Relaxed structures: P63/mmc Ti2AlN(0001) on F-43m AlSb(111)B

9 cells of Ti2AlN(0001) on 4 of AlSb(111)B, with [2-1-10] along [10-1]; the film is strained by −2.3% and −2.3% in the plane and +1.4% along its normal. The learned potential PET-MAD placed the film on the substrate, for up to three pairs of terminations. DFT then relaxed up to 6 Å on each side of the interface, with the rest of the substrate held and the rest of the film rigid, and the same atoms of each slab alone.

The interface (46 Al, 18 N, 28 Sb and 36 Ti atoms), relaxed in r2SCAN+rVV10:
128
Lattice="8.7189 0 0 4.3594 7.5508 0 0 0 50.4" pbc="T T F"
Sb 10.891 6.286 6.73
Al 10.909 4.05 8.435
Al 8.96 7.42 8.425
Al 12.831 7.411 8.417
Sb 2.174 1.255 8.958
Al 6.553 3.778 9.357
Sb 6.543 1.227 9.655
Sb 4.341 5.056 9.653
Sb 8.758 5.059 9.655
Al 2.177 1.258 11.921
Al 6.54 1.268 12.288
Al 4.367 5.029 12.291
Al 8.71 5.028 12.291
Sb 4.359 2.517 13.07
Sb 8.719 2.517 13.07
Sb 6.539 6.292 13.07
Sb 10.899 6.292 13.07
Al 4.359 2.517 15.74
Al 8.719 2.517 15.74
Al 6.539 6.292 15.74
Al 10.899 6.292 15.74
Sb 0 0 16.629
Sb 4.359 0 16.629
Sb 2.18 3.775 16.629
Sb 6.539 3.775 16.629
Al 0 0 19.299
Al 4.359 0 19.299
Al 2.18 3.775 19.299
Al 6.539 3.775 19.299
Sb 2.18 1.258 20.189
Sb 6.539 1.258 20.189
Sb 4.359 5.034 20.189
Sb 8.719 5.034 20.189
Al 2.18 1.258 22.859
Al 6.539 1.258 22.859
Al 4.359 5.034 22.859
Al 8.719 5.034 22.859
Sb 4.359 2.517 23.748
Sb 8.719 2.517 23.748
Sb 6.539 6.292 23.748
Sb 10.899 6.292 23.748
Al 8.795 2.458 26.36
Al 4.374 2.594 26.4
Al 6.478 6.205 26.398
Al 10.772 6.359 26.522
Sb 4.12 0.122 27.273
Sb 6.66 3.682 27.341
Sb 10.892 3.773 27.331
Sb 4.364 7.532 27.331
Al 3.325 0.586 29.928
Al 0.451 0.396 29.982
Sb 6.23 0.743 29.971
Al 2.056 3.178 29.981
Al 7.302 3.32 29.992
Sb 9 5.55 29.97
Sb 4.671 4.857 30.105
Ti 1.865 1.433 32.12
Ti 4.745 1.464 32.227
Ti 7.676 1.463 32.207
Ti 9.104 3.944 32.208
Ti 7.644 6.484 32.234
Ti 10.589 6.469 32.195
Ti 3.297 3.954 32.331
Ti 6.187 3.981 32.322
Ti 4.766 6.487 32.327
N 3.289 2.277 33.435
N 6.212 2.28 33.425
N 9.131 2.279 33.403
N 7.672 4.807 33.428
N 10.556 4.796 33.425
N 6.214 7.337 33.438
N 9.124 7.32 33.375
N 12.017 7.334 33.419
N 4.746 4.809 33.508
Ti 0.401 0.62 34.599
Ti 3.306 0.608 34.596
Ti 6.206 0.607 34.601
Ti 1.839 3.116 34.605
Ti 4.76 3.113 34.637
Ti 7.665 3.125 34.614
Ti 6.222 5.649 34.645
Ti 9.119 5.65 34.602
Ti 3.283 5.657 34.629
Al 1.848 1.448 36.87
Al 4.754 1.448 36.87
Al 7.661 1.448 36.87
Al 3.301 3.965 36.87
Al 6.207 3.965 36.87
Al 9.114 3.965 36.87
Al 4.754 6.482 36.87
Al 7.661 6.482 36.87
Al 10.567 6.482 36.87
Ti 0.394 0.61 39.097
Ti 3.301 0.61 39.097
Ti 6.207 0.61 39.097
Ti 1.847 3.127 39.097
Ti 4.754 3.127 39.097
Ti 7.66 3.127 39.097
Ti 3.301 5.644 39.097
Ti 6.207 5.644 39.097
Ti 9.113 5.644 39.097
N 3.301 2.287 40.285
N 6.207 2.287 40.285
N 9.113 2.287 40.285
N 4.754 4.804 40.285
N 7.66 4.804 40.285
N 10.566 4.804 40.285
N 6.207 7.321 40.285
N 9.113 7.321 40.285
N 12.02 7.321 40.285
Ti 1.848 1.45 41.474
Ti 4.755 1.45 41.474
Ti 7.661 1.45 41.474
Ti 3.302 3.967 41.474
Ti 6.208 3.967 41.474
Ti 9.114 3.967 41.474
Ti 4.755 6.484 41.474
Ti 7.661 6.484 41.474
Ti 10.567 6.484 41.474
Al 0.395 0.613 43.718
Al 3.302 0.613 43.718
Al 6.208 0.613 43.718
Al 1.849 3.13 43.718
Al 4.755 3.13 43.718
Al 7.661 3.13 43.718
Al 3.302 5.647 43.718
Al 6.208 5.647 43.718
Al 9.114 5.647 43.718

The strained slab of P63/mmc Ti2AlN(0001) alone (18 Al, 18 N and 36 Ti atoms), relaxed in r2SCAN+rVV10:
72
Lattice="8.7189 0 0 4.3594 7.5508 0 0 0 25.6" pbc="T T F"
Ti 1.825 1.441 7.073
Ti 4.731 1.441 7.073
Ti 7.638 1.441 7.073
Ti 3.278 3.958 7.073
Ti 6.185 3.958 7.073
Ti 9.091 3.958 7.073
Ti 4.731 6.475 7.073
Ti 7.638 6.475 7.073
Ti 10.544 6.475 7.073
N 3.287 2.285 8.237
N 6.193 2.285 8.237
N 9.1 2.285 8.237
N 4.74 4.802 8.237
N 7.646 4.802 8.237
N 10.553 4.802 8.237
N 6.193 7.319 8.237
N 9.1 7.319 8.237
N 12.006 7.319 8.237
Ti 0.385 0.61 9.421
Ti 3.291 0.61 9.421
Ti 6.198 0.61 9.421
Ti 1.838 3.126 9.421
Ti 4.745 3.126 9.421
Ti 7.651 3.126 9.421
Ti 3.291 5.643 9.421
Ti 6.198 5.643 9.421
Ti 9.104 5.643 9.421
Al 1.831 1.445 11.681
Al 4.737 1.445 11.681
Al 7.644 1.445 11.681
Al 3.284 3.962 11.681
Al 6.191 3.962 11.681
Al 9.097 3.962 11.681
Al 4.737 6.479 11.681
Al 7.644 6.479 11.681
Al 10.55 6.479 11.681
Ti 0.377 0.606 13.907
Ti 3.284 0.606 13.907
Ti 6.19 0.606 13.907
Ti 1.831 3.123 13.907
Ti 4.737 3.123 13.907
Ti 7.643 3.123 13.907
Ti 3.284 5.64 13.907
Ti 6.19 5.64 13.907
Ti 9.096 5.64 13.907
N 3.284 2.283 15.096
N 6.19 2.283 15.096
N 9.096 2.283 15.096
N 4.737 4.8 15.096
N 7.643 4.8 15.096
N 10.549 4.8 15.096
N 6.19 7.317 15.096
N 9.096 7.317 15.096
N 12.003 7.317 15.096
Ti 1.831 1.446 16.285
Ti 4.738 1.446 16.285
Ti 7.644 1.446 16.285
Ti 3.285 3.963 16.285
Ti 6.191 3.963 16.285
Ti 9.097 3.963 16.285
Ti 4.738 6.48 16.285
Ti 7.644 6.48 16.285
Ti 10.55 6.48 16.285
Al 0.378 0.61 18.528
Al 3.285 0.61 18.528
Al 6.191 0.61 18.528
Al 1.832 3.126 18.528
Al 4.738 3.126 18.528
Al 7.644 3.126 18.528
Al 3.285 5.643 18.528
Al 6.191 5.643 18.528
Al 9.097 5.643 18.528

The interface (46 Al, 18 N, 28 Sb and 36 Ti atoms), relaxed in r2SCAN+rVV10:
128
Lattice="8.7189 0 0 4.3594 7.5508 0 0 0 50.4" pbc="T T F"
Sb 4.366 0.295 7.396
Al 8.725 2.696 7.439
Sb 2.45 3.615 7.395
Sb 6.287 3.62 7.397
Al 6.704 6.192 7.436
Al 10.739 6.187 7.443
Sb 4.363 7.543 7.529
Al 4.37 0.004 10.083
Al 2.187 3.78 10.081
Al 6.548 3.781 10.082
Al 0.009 0.005 10.237
Sb 2.207 1.273 11.046
Sb 6.532 1.274 11.046
Sb 4.367 5.019 11.045
Sb 8.728 5.04 11.023
Al 2.18 1.258 13.7
Al 6.539 1.258 13.7
Al 4.359 5.034 13.7
Al 8.719 5.034 13.7
Sb 4.359 2.517 14.59
Sb 8.719 2.517 14.59
Sb 6.539 6.292 14.59
Sb 10.899 6.292 14.59
Al 4.359 2.517 17.26
Al 8.719 2.517 17.26
Al 6.539 6.292 17.26
Al 10.899 6.292 17.26
Sb 0 0 18.15
Sb 4.359 0 18.15
Sb 2.18 3.775 18.15
Sb 6.539 3.775 18.15
Al 0 0 20.819
Al 4.359 0 20.819
Al 2.18 3.775 20.819
Al 6.539 3.775 20.819
Sb 2.18 1.258 21.709
Sb 6.539 1.258 21.709
Sb 4.359 5.034 21.709
Sb 8.719 5.034 21.709
Al 2.18 1.258 24.379
Al 6.539 1.258 24.379
Al 4.359 5.034 24.379
Al 8.719 5.034 24.379
Sb 8.744 2.502 25.09
Sb 4.337 2.508 25.281
Sb 6.536 6.318 25.284
Sb 10.911 6.287 25.381
Sb 7.356 3.325 27.456
Al 4.706 2.436 27.945
Al 6.762 6.058 27.95
Al 10.97 6.286 28.115
Sb 8.755 7.534 29.058
Sb 4.519 7.294 29.232
Sb 2.539 3.829 29.253
Al 8.682 2.566 29.571
Al 5.786 4.223 29.595
Ti 11.585 5.915 31.489
Ti 2.839 0.892 31.558
Ti 5.742 0.909 31.554
Ti 4.285 3.389 31.628
Ti 5.76 5.945 31.619
Ti 8.633 5.92 31.563
Ti 8.664 0.913 31.687
Ti 7.206 3.411 31.717
Ti 10.098 3.393 31.691
N 4.296 0.051 32.741
N 7.187 0.044 32.751
N 1.402 0.064 32.807
N 2.839 2.553 32.81
N 5.737 2.555 32.808
N 4.285 5.089 32.766
N 7.203 5.101 32.811
N 10.11 5.099 32.752
N 8.654 2.571 32.892
Ti 10.109 6.762 33.938
Ti 1.401 1.723 34.001
Ti 4.292 1.716 33.97
Ti 7.182 1.713 33.997
Ti 2.838 4.263 33.973
Ti 5.735 4.254 33.985
Ti 8.658 4.27 34.002
Ti 4.279 6.757 33.964
Ti 7.211 6.771 33.97
Al 2.84 0.892 36.237
Al 5.746 0.892 36.237
Al 8.653 0.892 36.237
Al 4.293 3.409 36.237
Al 7.199 3.409 36.237
Al 10.106 3.409 36.237
Al 5.746 5.926 36.237
Al 8.653 5.926 36.237
Al 11.559 5.926 36.237
Ti 1.386 1.731 38.464
Ti 4.293 1.731 38.464
Ti 7.199 1.731 38.464
Ti 2.839 4.248 38.464
Ti 5.746 4.248 38.464
Ti 8.652 4.248 38.464
Ti 4.293 6.765 38.464
Ti 7.199 6.765 38.464
Ti 10.105 6.765 38.464
N 1.386 0.054 39.652
N 4.293 0.054 39.652
N 7.199 0.054 39.652
N 2.84 2.571 39.652
N 5.746 2.571 39.652
N 8.652 2.571 39.652
N 4.293 5.088 39.652
N 7.199 5.088 39.652
N 10.105 5.088 39.652
Ti 2.84 0.891 40.841
Ti 5.747 0.891 40.841
Ti 8.653 0.891 40.841
Ti 4.293 3.408 40.841
Ti 7.2 3.408 40.841
Ti 10.106 3.408 40.841
Ti 5.747 5.925 40.841
Ti 8.653 5.925 40.841
Ti 11.559 5.925 40.841
Al 1.387 1.728 43.085
Al 4.294 1.728 43.085
Al 7.2 1.728 43.085
Al 2.841 4.245 43.085
Al 5.747 4.245 43.085
Al 8.653 4.245 43.085
Al 4.294 6.762 43.085
Al 7.2 6.762 43.085
Al 10.106 6.762 43.085
